Relaxed structures from a DFT study of an O vacancy near the interface of amorphous Al2O3 on amorphous InGa3Zn2O8

They can include metastable forms and reference structures, such as a clean host or a free molecule. Learned potentials proposed many of the starting structures, and made any amorphous part.

A periodic cell (Al52Ga30In10O157Zn20), relaxed in HSE06:
269
Lattice="11 0 0 0 11 0 0 0 25.3497" pbc="T T T"
O 7.875 9.381 0.138
Ga 8.346 3.873 0.198
In 2.519 3.869 0.332
O 0.263 9.882 0.296
Zn 7.443 0.287 0.738
Zn 3.588 0.634 0.723
O 5.999 7.023 0.671
Ga 5.535 5.122 0.876
Ga 9.542 9.094 0.927
O 3.679 5.45 0.997
O 5.778 3.156 1.157
O 8.812 5.448 1.169
In 10.814 6.163 1.218
Ga 3.239 7.305 1.152
O 1.395 7.698 1.257
O 9.003 2.836 1.583
O 0.297 0.997 1.702
O 2.936 2.309 1.662
Zn 10.955 2.899 1.654
Zn 1.408 9.698 1.931
O 3.277 10.083 1.888
O 8.887 10.533 2.14
O 6.207 0.408 2.259
O 9.751 7.788 2.325
O 0.61 4.552 2.392
Ga 5.334 7.425 2.486
Ga 5.981 2.173 2.658
O 5.897 5.557 2.708
Zn 8.03 6.447 2.763
Ga 10.201 0.421 3.075
O 6.962 8.054 3.055
Zn 8.67 3.76 3.206
Ga 2.786 2.199 3.467
In 7.188 10.006 3.526
O 0.273 9.877 3.562
Ga 3.797 10.149 3.626
O 7.253 2.56 3.93
O 4.602 2.699 3.867
Ga 10.631 8.101 3.93
Zn 4.736 4.935 4.038
O 0.938 6.823 4.032
Ga 1.174 4.908 4.109
O 2.767 0.56 4.208
O 9.952 1.829 4.262
O 8.64 5.306 4.275
O 5.352 9.922 4.525
O 1.608 3.016 4.558
O 2.978 5.187 4.788
O 2.85 9.09 4.96
O 8.507 10.716 4.987
Zn 1.447 10.469 5.062
Ga 8.25 1.577 5.178
Zn 2.528 7.154 5.174
O 4.667 7.246 5.177
Ga 5.426 2.599 5.557
O 9.913 8.079 5.591
O 5.888 4.387 5.664
Zn 10.718 2.903 5.817
O 0.448 4.744 5.87
Ga 4.522 8.906 5.971
O 6.575 1.276 6.103
In 7.831 5.001 6.194
O 8.748 2.875 6.492
In 2.402 3.932 6.54
Zn 4.836 5.988 6.541
Zn 10.682 6.431 6.518
In 9.081 9.628 6.731
O 0.501 10.379 6.687
O 4.015 2.521 6.758
O 4.455 10.47 7.031
O 1.486 7.207 7.096
O 7.047 9.26 7.255
Ga 6.228 10.889 7.294
O 0.956 2.493 7.454
O 9.18 5.771 7.474
O 6.329 6.092 7.735
Ga 0.87 8.806 7.683
Zn 1.517 0.622 7.768
O 3.602 5.143 7.799
O 4.183 8.1 7.886
O 8.908 0.269 8.156
O 10.148 8.69 8.369
Ga 4.433 1.97 8.456
In 8.036 2.224 8.469
O 6.111 1.185 8.681
Zn 2.9 6.753 8.742
Ga 3.837 9.829 8.736
In 6.167 7.911 8.834
O 3.141 0.79 8.922
O 1.983 9.599 8.861
O 7.117 4.004 9.045
Ga 5.454 4.874 8.987
Ga 0.363 2.768 9.214
Zn 8.777 5.124 9.222
O 9.641 3.238 9.537
O 4.496 3.331 9.681
O 5.437 9.738 9.713
O 0.244 0.936 9.77
Ga 9.587 0.025 9.88
O 1.593 3.976 9.871
Ga 9.511 7.93 9.893
O 4.867 6.324 10.024
O 7.773 7.428 10.021
Zn 1.897 0.088 10.377
O 10.005 6.238 10.4
Zn 6.284 0.283 10.566
O 8.191 1.063 10.61
O 1.99 6.962 10.557
Ga 3.078 3.371 10.844
O 9.837 9.498 10.963
In 0.691 5.409 11.204
O 2.959 9.807 11.302
O 2.458 1.77 11.542
In 9.154 2.635 11.697
Zn 7.899 6.345 11.742
Ga 4.508 6.349 11.823
Ga 2.197 8.275 11.866
O 5.327 1.03 12.094
O 10.976 3.563 12.082
O 3.571 4.678 12.066
O 8.188 4.471 12.161
Zn 3.681 0.151 12.511
O 6.13 6.894 12.47
O 10.303 1.07 12.816
Ga 1.082 1.538 12.81
Ga 9.887 9.123 12.834
O 3.502 7.469 12.954
O 8.539 7.866 12.976
O 0.648 8.33 12.989
O 0.672 5.655 13.303
Ga 6.209 1.854 13.436
O 1.986 0.053 13.514
O 8.05 2.114 13.639
Ga 6.786 8.247 13.574
O 6.007 3.662 13.713
Al 0.154 4.071 13.844
Zn 4.128 4.117 13.789
Al 7.835 4.097 13.849
O 6.595 10.036 13.812
O 1.375 2.804 14.052
Al 0.732 7.074 14.28
O 9.741 10.03 14.433
Ga 9.462 0.948 14.581
O 9.55 4.04 14.611
O 7.521 5.605 14.824
Al 3.768 7.5 14.807
O 4.23 5.71 15.017
O 5.55 1.357 15.146
O 5.8 7.615 15.114
O 3.417 9.295 15.093
Al 2.053 10.47 15.15
O 2.125 6.815 15.269
O 10.363 7.283 15.335
Al 6.509 10.84 15.345
O 3.334 3.435 15.528
Al 5.899 5.796 15.643
Al 8.808 6.49 15.747
Al 1.517 2.516 15.825
O 8.105 0.372 15.924
O 10.579 1.913 15.876
O 0.867 4.3 15.905
Al 2.567 5.14 15.869
Al 9.992 8.997 15.93
O 2.338 0.956 16.047
O 0.723 9.648 16.036
O 8.313 8.216 16.099
Al 4.84 2.702 16.182
Al 9.876 3.568 16.389
O 5.864 4.133 16.502
O 5.787 9.795 16.541
Al 4.122 9.341 16.738
Al 6.644 8.21 16.756
O 8.175 2.876 16.967
O 9.067 5.186 16.951
O 4.119 7.634 17.029
O 6.76 6.373 17.193
Al 7.395 4.428 17.364
Al 8.067 1.213 17.485
O 2.667 5.306 17.615
O 2.965 10.189 17.632
O 4.405 1.938 17.669
O 1.647 2.564 17.774
Al 1.215 9.614 17.768
Al 2.78 1.017 17.909
O 10.294 9.115 18.116
O 10.432 3.471 18.2
Al 2.955 6.974 18.165
O 1.497 7.955 18.245
O 6.644 0.608 18.34
Al 1.287 4.336 18.333
O 9.477 0.823 18.48
Al 0.039 1.804 18.535
O 6.948 8.528 18.482
O 1.008 0.207 18.579
O 0.224 5.73 18.608
Al 9.568 5.058 18.96
Al 7.349 6.829 18.951
Al 10.855 7.436 18.973
O 7.607 4.776 19.088
O 9.097 6.861 19.106
Al 5.24 1.536 19.206
Al 9.574 10.257 19.34
Al 6.478 10.044 19.404
O 3.499 0.92 19.664
O 4.816 9.334 19.658
O 3.562 6.792 19.793
O 6.068 2.887 20.129
O 1.987 4.237 20.066
O 6.062 6.431 20.112
O 0.59 1.883 20.248
O 8.079 10.093 20.218
Al 1.111 0.138 20.474
Al 6.251 4.679 20.51
O 5.806 0.44 20.621
O 2.219 9.722 20.608
O 9.886 4.668 20.679
O 0.3 7.473 20.691
Al 5.004 7.824 20.665
Al 3.891 10.465 20.677
Al 3.05 5.478 20.823
O 10.562 10.319 20.764
Al 1.425 3.012 21.238
O 4.475 4.574 21.385
Al 6.672 1.784 21.472
Al 0.169 5.783 21.526
Al 1.836 8.126 21.548
O 6.357 8.609 21.587
O 1.914 6.223 21.935
O 3.689 8.16 21.933
Al 7.729 9.564 21.874
O 8.346 2.297 21.971
O 7.287 4.837 22.006
Al 8.959 4.156 22.128
O 2.794 2.406 22.236
O 1.121 0.382 22.276
O 0.543 3.962 22.39
O 4.017 10.901 22.489
Al 4.239 3.342 22.633
Al 10.74 10.167 22.58
O 9.222 9.047 22.682
O 5.714 2.395 22.831
O 9.94 5.993 22.78
O 7.2 0.058 22.855
Al 2.588 0.793 23.056
O 0.906 8.806 23.051
Al 6.663 5.727 23.414
Al 8.527 1.313 23.468
O 5.096 6.368 23.468
Al 9.382 7.457 23.484
Al 5.47 10.745 23.527
Al 4.24 7.85 23.556
O 10.049 0.46 23.86
O 9.324 3.734 23.922
O 7.703 7.088 23.885
Al 0.079 3.975 24.049
O 5.441 9.084 24.165
O 4.112 3.425 24.387
O 2.167 0.518 24.715
Al 5.775 2.54 24.736
O 6.694 4.489 24.743
O 2.909 7.971 24.718
Al 1.09 8.371 24.804
O 5.178 0.802 24.916
O 7.582 1.865 24.865
Al 6.747 8.155 24.939
O 0.596 2.596 25.041
O 0.916 5.149 25.041
O 10.313 7.693 24.983
Al 0.441 0.746 25.209

A periodic cell (Al104Ga60In20O315Zn40, charge +2), relaxed in HSE06:
539
Lattice="11 11 0 -11 11 0 0 0 25.3497" pbc="T T T"
Ga -2.655 3.911 0.146
O 7.868 9.346 0.138
Ga -2.631 14.96 0.211
O 0.389 20.996 0.179
In 2.552 3.557 0.255
Ga 2.657 6.542 0.295
O -3.201 9.371 0.26
O 0.342 9.957 0.415
Zn -3.805 11.243 0.548
In 2.491 14.835 0.456
O -5.397 7.153 0.624
Zn 7.418 11.296 0.653
Zn 3.631 11.535 0.732
Zn -7.33 11.607 0.667
Ga -1.332 20.242 0.721
O 6.291 6.999 0.836
O -1.92 16.584 0.859
Ga 3.502 18.316 0.927
Ga -1.48 9.164 1.008
Ga -5.394 16.23 1.02
Ga 5.528 16.215 0.951
O 3.727 5.32 1.054
O -2.146 5.522 1.068
O 1.416 7.635 1.145
O 3.673 16.437 1.102
O 1.566 18.752 1.11
O -5.244 14.185 1.179
O 5.797 14.188 1.193
In 0.081 17.232 1.215
In -0.202 6.237 1.294
O 0.295 1.117 1.634
O -2.043 2.905 1.56
Zn -0.109 3.004 1.617
O -7.981 13.204 1.699
O 3.014 13.197 1.676
Zn -2.921 17.986 1.687
O -7.73 10.11 1.754
O 0.25 12.106 1.779
Zn -0.287 13.937 1.771
O -2.202 14.167 1.817
Zn -9.573 9.66 1.858
O 3.409 9.927 1.865
Zn 1.564 9.479 1.97
O 8.959 10.615 2.019
O -1.103 18.922 2.085
O -4.773 11.382 2.243
O 6.225 11.352 2.197
O -2.02 10.502 2.256
O 0.797 15.448 2.255
O 0.599 4.606 2.398
O -1.198 7.805 2.374
Ga -5.002 13.139 2.64
Ga 6.016 13.112 2.624
O -7.093 7.793 2.727
O -5.04 5.541 2.793
Zn -2.836 6.368 2.765
O -4.917 16.293 2.899
Ga 10.258 11.465 3.031
O -3.817 7.998 3.106
Ga -0.673 11.348 3.177
Zn -2.307 3.635 3.288
O 7.565 7.965 3.287
Zn -2.904 15.122 3.329
Ga -5.447 7.311 3.409
In 7.328 9.988 3.388
Ga -7.199 9.886 3.479
In -3.762 10.004 3.488
Ga -8.197 13.015 3.486
Ga 2.815 13.041 3.462
O 0.287 20.872 3.501
O 0.441 9.808 3.607
Ga 3.987 10.017 3.571
O 0.77 17.731 3.701
Ga -0.48 19.102 3.833
O 7.259 13.447 3.932
O -6.408 13.605 3.875
O 4.631 13.58 3.862
Zn 4.722 15.627 3.93
Zn 4.627 4.678 3.991
O 0.938 6.822 4.026
Ga -0.365 8.111 3.987
O -3.802 13.503 4.006
Ga 1.195 15.812 4.011
Ga 1.222 4.908 4.106
O -1.036 1.88 4.232
O -8.2 11.352 4.165
O 2.921 11.396 4.196
Ga -4.236 17.613 4.154
Zn 2.639 18.146 4.152
O -2.343 5.228 4.292
O -5.646 9.68 4.408
O 5.554 9.811 4.424
O -0.996 12.698 4.393
O 1.752 3.047 4.527
O 1.717 13.959 4.559
O 2.993 16.255 4.568
O -2.849 16.486 4.669
O 3.037 5.322 4.866
O 3.171 8.859 4.944
O 8.605 10.694 4.908
O -8.146 8.875 4.972
O -2.522 10.634 5.044
Zn -9.521 10.295 5.064
Zn 1.712 10.252 5.114
O -5.912 7.162 5.216
O 5.396 7.152 5.226
Ga -2.742 12.503 5.196
Ga 8.26 12.514 5.208
Zn 2.364 7.164 5.324
O -1.076 8.036 5.637
Ga -5.591 13.476 5.579
Ga 5.424 13.46 5.58
O 5.848 15.269 5.633
O -1.04 19.031 5.556
O -5.223 15.271 5.74
O 0.363 15.705 5.697
O 0.474 4.716 5.848
Zn -0.337 2.923 5.853
Zn -0.378 13.884 5.86
Ga -6.53 8.767 5.989
Ga 4.905 8.838 5.956
O -4.449 12.151 6.104
In -3.243 4.963 6.184
O 6.614 12.194 6.151
O -2.272 2.848 6.499
Zn 4.737 5.897 6.51
Zn -0.359 6.367 6.55
In 2.325 14.886 6.467
Zn 4.729 16.825 6.52
Zn -0.382 17.335 6.529
In 2.397 3.856 6.557
In 9.013 9.543 6.64
O -2.299 13.783 6.553
In -3.334 15.8 6.647
O 0.685 10.296 6.684
O 3.964 13.463 6.716
O 0.498 21.318 6.671
In -1.985 9.532 6.767
O -7.028 13.413 6.771
O 4.563 10.438 6.949
O -6.586 10.373 6.989
O 1.447 7.159 7.13
O 6.957 9.128 7.101
O -3.989 9.162 7.306
Ga -4.822 10.784 7.297
O 0.932 2.452 7.42
Ga 6.325 10.846 7.448
O -1.876 5.712 7.459
O 0.883 13.525 7.46
O 1.169 18.095 7.45
O -1.807 16.716 7.611
O -4.749 5.929 7.735
O 4.24 8.015 7.742
Zn -9.495 11.575 7.742
Zn 1.474 11.683 7.706
O 3.388 16.128 7.677
O 3.553 5.099 7.817
O -6.865 7.992 7.814
Ga 0.883 8.773 7.761
O -4.767 17.033 7.768
Ga 0.753 19.789 7.761
O 8.642 11.187 8.063
O -2.06 11.184 8.162
O -0.849 8.663 8.387
Ga 4.374 12.944 8.419
Ga -6.585 12.891 8.472
In -2.981 13.085 8.53
In 8.017 13.216 8.489
O -0.993 19.918 8.483
Ga 3.856 9.779 8.573
Ga -7.211 9.736 8.705
O -4.922 12.075 8.694
O 6.064 12.231 8.719
Zn 2.702 17.684 8.67
Zn 2.916 6.748 8.771
In -4.892 7.794 8.833
In 6.153 7.835 8.844
O 3.103 11.707 8.819
O -3.898 14.94 8.817
O -9.046 9.533 8.887
O -7.888 11.722 8.917
O 2.084 9.381 8.957
Ga -5.616 15.812 8.988
Ga 5.547 15.807 9.113
Ga 0.364 2.701 9.204
O -3.826 3.963 9.241
Zn -2.185 5.095 9.245
Ga 0.352 13.738 9.261
Zn -2.13 16.045 9.359
O -1.348 3.187 9.504
O 5.49 9.752 9.547
O 0.194 0.832 9.635
O -1.387 14.166 9.584
O 4.435 14.332 9.616
O -5.625 9.632 9.696
Ga 9.542 10.877 9.731
O 0.277 11.872 9.731
O -6.498 14.263 9.694
O 1.608 3.912 9.832
Ga -1.512 7.889 9.903
Ga -1.391 10.971 9.893
O 1.568 14.96 9.886
Ga -1.524 18.91 9.937
O -6.113 6.269 10.035
O 4.83 6.287 10.022
O -3.236 7.327 9.989
O -3.249 18.364 10.026
O -0.935 6.214 10.34
Zn 1.957 11.011 10.338
Zn -9.151 11.045 10.375
O 8.209 11.992 10.544
O -0.974 17.253 10.471
O 2.044 6.922 10.585
Zn -4.766 11.176 10.575
Zn 6.265 11.284 10.566
O -2.821 12.003 10.593
O 2.06 17.911 10.626
Ga 3.06 14.359 10.845
Ga 3.066 3.319 10.852
O -1.174 9.448 10.965
O -1.212 20.471 11.002
In 0.729 5.381 11.16
In 0.718 16.401 11.247
O -8.087 9.799 11.335
O 3.008 9.787 11.349
O -8.592 12.737 11.546
O 2.451 12.736 11.495
In -1.874 2.564 11.664
In -1.849 13.584 11.732
Zn -3.161 6.301 11.755
Ga 4.465 6.329 11.832
Zn -3.133 17.332 11.785
Ga 4.449 17.356 11.823
Ga 2.206 8.269 11.88
Ga 2.18 19.262 11.908
O -0.042 3.526 11.981
O 3.548 4.64 12.06
O -5.694 11.991 12.081
O 5.317 12.022 12.088
O -0.033 14.548 12.093
O -2.847 15.438 12.117
O 3.562 15.656 12.064
O -2.773 4.446 12.173
O 6.09 6.909 12.446
O -4.91 6.888 12.461
Zn -7.333 11.113 12.538
Zn 3.675 11.144 12.552
Ga -1.125 9.077 12.833
O -0.706 12.038 12.794
Ga 1.073 12.523 12.778
O -0.69 1.097 12.863
Ga 1.095 1.531 12.879
Ga -1.139 20.103 12.859
O 3.475 7.434 12.98
O -2.491 7.841 12.956
O 0.64 8.299 12.976
O 3.492 18.472 12.996
O -2.492 18.845 13.001
O 0.625 19.316 13.009
O 0.633 5.619 13.269
O 0.679 16.64 13.33
Ga -4.816 12.832 13.423
Ga 6.199 12.846 13.435
O 1.955 11.04 13.506
Ga -4.241 8.231 13.569
Ga 6.755 8.249 13.572
O -9.004 11.065 13.569
O -2.969 13.086 13.619
O 8.042 13.099 13.628
Al 0.046 4.038 13.69
O -5.008 14.644 13.68
O 6.008 14.656 13.7
O -4.427 10.021 13.804
O 6.58 10.042 13.807
Zn -6.883 15.112 13.797
Al -3.183 15.083 13.826
Zn 4.134 15.116 13.791
Al -3.164 4.075 13.855
Al 0.166 15.053 13.872
O 1.391 13.773 14.025
O 1.291 2.865 14.098
Al 0.722 7.031 14.254
Al 0.724 18.064 14.302
O -1.265 10.009 14.413
O 9.724 10.027 14.445
O -1.442 4.029 14.623
Ga -1.55 11.925 14.573
Ga 9.462 11.948 14.611
O -1.471 15.015 14.583
O -3.482 5.587 14.823
Al 3.747 7.486 14.835
O -3.492 16.598 14.795
Al -7.236 7.505 14.857
O 4.226 5.7 15.021
O 4.226 16.703 15.025
O -5.191 7.602 15.126
O 5.791 7.611 15.106
O -7.578 9.306 15.124
O 3.387 9.294 15.074
Al 2.016 10.458 15.141
O -5.473 12.347 15.136
O 5.544 12.358 15.144
Al -8.939 10.476 15.206
O 2.099 6.771 15.262
O -0.648 7.266 15.298
Al -4.512 10.829 15.338
Al 6.509 10.845 15.343
O 2.116 17.813 15.294
O -0.649 18.283 15.346
O 3.313 3.431 15.526
O 3.331 14.422 15.519
Al -5.102 5.784 15.65
Al -5.105 16.785 15.631
Al -2.195 6.476 15.743
Al -2.211 17.491 15.731
O -0.43 12.9 15.849
Al 1.522 13.5 15.802
O 0.854 15.285 15.838
O -0.433 1.914 15.926
Al 1.464 2.521 15.875
Al 2.571 5.124 15.897
Al -1.011 8.976 15.896
O -2.909 11.359 15.907
O 8.099 11.377 15.935
Al 2.558 16.126 15.851
Al -1.02 19.997 15.942
O 0.701 9.631 16.05
O 2.325 11.934 16.042
O -2.675 8.206 16.106
O -8.675 11.983 16.067
O -2.703 19.215 16.095
O 0.704 20.661 16.058
O 0.871 4.287 16.163
Al -6.181 13.689 16.184
Al 4.837 13.701 16.185
Al -1.102 3.592 16.428
Al -1.147 14.55 16.362
O -5.213 9.787 16.549
O 5.775 9.803 16.534
O -5.14 15.117 16.48
O 5.866 15.127 16.515
Al 6.624 8.207 16.739
Al 4.105 9.363 16.709
Al -4.346 8.207 16.755
Al -6.879 9.347 16.782
O -2.832 13.862 16.945
O -1.952 16.175 16.925
O -2.822 2.887 16.962
O -1.922 5.197 16.96
O -6.904 7.627 17.009
O 4.097 7.651 16.977
O -4.232 6.363 17.2
O -4.256 17.365 17.18
Al -3.593 4.434 17.375
Al -3.617 15.406 17.351
Al -2.946 12.201 17.471
Al 8.067 12.231 17.491
O 2.707 5.329 17.629
O -8.066 10.209 17.628
O 2.954 10.176 17.642
O 2.648 16.285 17.595
O 4.384 12.927 17.663
O -6.599 12.951 17.687
O 1.637 13.566 17.747
O 1.624 2.543 17.832
Al 1.197 9.601 17.787
Al 1.191 20.631 17.793
Al -8.232 12.038 17.933
Al 2.759 12.006 17.903
Al 2.921 17.959 18.13
O -0.725 20.123 18.131
Al 2.971 6.993 18.154
O -0.692 9.108 18.172
O -0.574 14.477 18.169
O 1.482 18.964 18.247
O -0.618 3.479 18.283
Al 1.278 4.357 18.259
O 1.497 7.944 18.28
O -4.362 11.616 18.339
O 6.633 11.628 18.34
Al 1.278 15.328 18.333
O -4.047 8.524 18.481
O 6.928 8.526 18.465
O -1.523 11.825 18.451
O 9.449 11.836 18.518
Al 0.029 12.808 18.506
Al 0.019 1.821 18.583
O -10.028 11.217 18.612
O 1.004 11.215 18.573
O 0.224 16.737 18.574
O 0.225 5.724 18.721
Al -3.644 6.832 18.95
Al -1.431 16.063 18.913
Al -3.651 17.825 18.921
Al -1.435 5.055 19.047
Al -0.157 7.445 19.016
Al -0.16 18.438 18.953
O -3.378 4.756 19.112
O -1.908 6.854 19.142
O -3.393 15.756 19.074
O -1.91 17.858 19.061
Al -5.758 12.547 19.229
Al 5.209 12.54 19.201
Al -1.427 10.279 19.344
Al -4.529 10.042 19.401
Al 6.478 10.067 19.353
Al 9.559 10.262 19.356
O -6.213 9.343 19.568
O 3.648 6.806 19.748
O 4.838 9.36 19.654
O -7.522 11.933 19.675
O 3.483 11.92 19.671
O 3.556 17.779 19.747
O 2.053 4.253 20.017
O -4.949 6.422 20.082
O 6.116 6.437 20.129
O 6.033 13.898 20.123
O 1.976 15.245 20.061
O -2.924 10.13 20.205
O 8.049 10.053 20.223
O 0.583 12.916 20.214
O -4.914 13.863 20.19
O 0.571 1.917 20.3
Al -9.903 11.168 20.486
Al 1.102 11.179 20.466
Al -4.708 15.668 20.515
Al 6.211 15.688 20.505
Al -6 7.832 20.569
Al 5.03 7.834 20.618
O -8.804 9.746 20.578
O 2.195 9.755 20.612
Al -7.114 10.457 20.649
O -5.228 11.415 20.608
O 5.792 11.447 20.629
O -1.103 15.716 20.64
O 0.243 7.524 20.748
Al 3.882 10.461 20.687
O 0.268 18.479 20.681
O -1.179 4.764 20.841
Al 3.09 5.503 20.768
O -0.459 10.39 20.779
Al 3.046 16.485 20.8
O -0.461 21.356 20.781
Al 1.477 3.072 21.201
Al 1.419 14.016 21.233
O 4.522 4.643 21.417
O 4.46 15.583 21.383
Al 1.807 8.187 21.549
O -4.641 8.633 21.485
Al -4.254 12.69 21.527
Al 6.594 12.805 21.463
Al 0.171 16.795 21.506
Al 1.837 19.145 21.489
Al 0.22 5.837 21.571
O 6.316 8.573 21.685
O -7.297 8.21 21.826
O 1.979 6.312 21.862
O 3.707 8.224 21.862
Al 7.709 9.528 21.879
Al -3.293 9.614 21.862
O 1.912 17.245 21.904
O -3.744 4.813 22.015
O 8.299 13.233 21.955
O -2.592 13.366 21.951
O -3.701 15.869 22.039
Al -2.163 3.979 22.088
Al -2.006 15.218 22.093
O -8.155 13.426 22.165
O -9.883 11.391 22.302
O 1.111 11.473 22.262
O 2.79 13.452 22.254
O 0.699 4.086 22.375
O 0.51 14.955 22.376
O -6.998 10.916 22.488
O 4.001 10.924 22.508
Al -0.305 10.283 22.583
Al -6.702 14.329 22.573
Al -0.251 21.166 22.572
O -1.815 9.098 22.713
Al 4.216 14.396 22.674
O -1.772 20.048 22.674
O -3.841 11.131 22.756
O -5.23 13.405 22.843
O -1.08 16.929 22.799
O 7.185 11.015 22.893
O 5.692 13.426 22.85
O 0.85 8.935 23.04
Al -8.4 11.855 23.003
O 0.957 19.833 22.982
O -0.641 6.126 23.113
Al 2.576 11.841 23.063
O -5.871 6.415 23.342
Al -4.325 5.75 23.412
Al -6.669 7.925 23.415
Al -5.499 10.805 23.447
Al -4.346 16.757 23.434
Al 4.248 7.944 23.471
Al 5.453 10.772 23.538
Al 8.479 12.25 23.457
Al -1.601 18.447 23.47
Al -1.594 7.53 23.553
Al -2.215 12.715 23.575
O 5.116 6.476 23.688
O -1.667 3.883 23.85
O 10.037 11.501 23.87
O -0.898 11.555 23.929
O -1.633 14.584 23.926
O -3.293 18.121 23.863
Al 0.083 4.404 23.957
O -3.279 7.091 23.957
O -5.483 9.139 24.069
Al 0.136 15.005 24.06
O 5.369 9.131 24.236
O -6.844 14.427 24.334
O 4.094 14.453 24.433
O 2.769 7.916 24.462
O -7.978 8.05 24.587
O 2.188 11.553 24.732
O -8.791 11.845 24.692
Al -5.167 13.614 24.736
Al 1.197 19.409 24.71
O -4.329 4.571 24.794
Al 0.999 8.537 24.769
O 7.588 12.926 24.829
Al 5.741 13.586 24.769
O -4.281 15.535 24.784
Al 6.68 8.141 24.911
O -5.704 11.806 24.92
O 5.215 11.823 24.938
O -3.364 12.949 24.915
O -0.589 18.791 24.876
O 0.548 2.869 25.01
Al -4.325 8.156 24.996
O 1.025 16.196 24.967
O 1.244 5.318 25.081
O -0.741 7.861 25.067
O 0.591 13.653 25.126
Al 0.455 0.898 25.15
Al 0.49 11.806 25.312
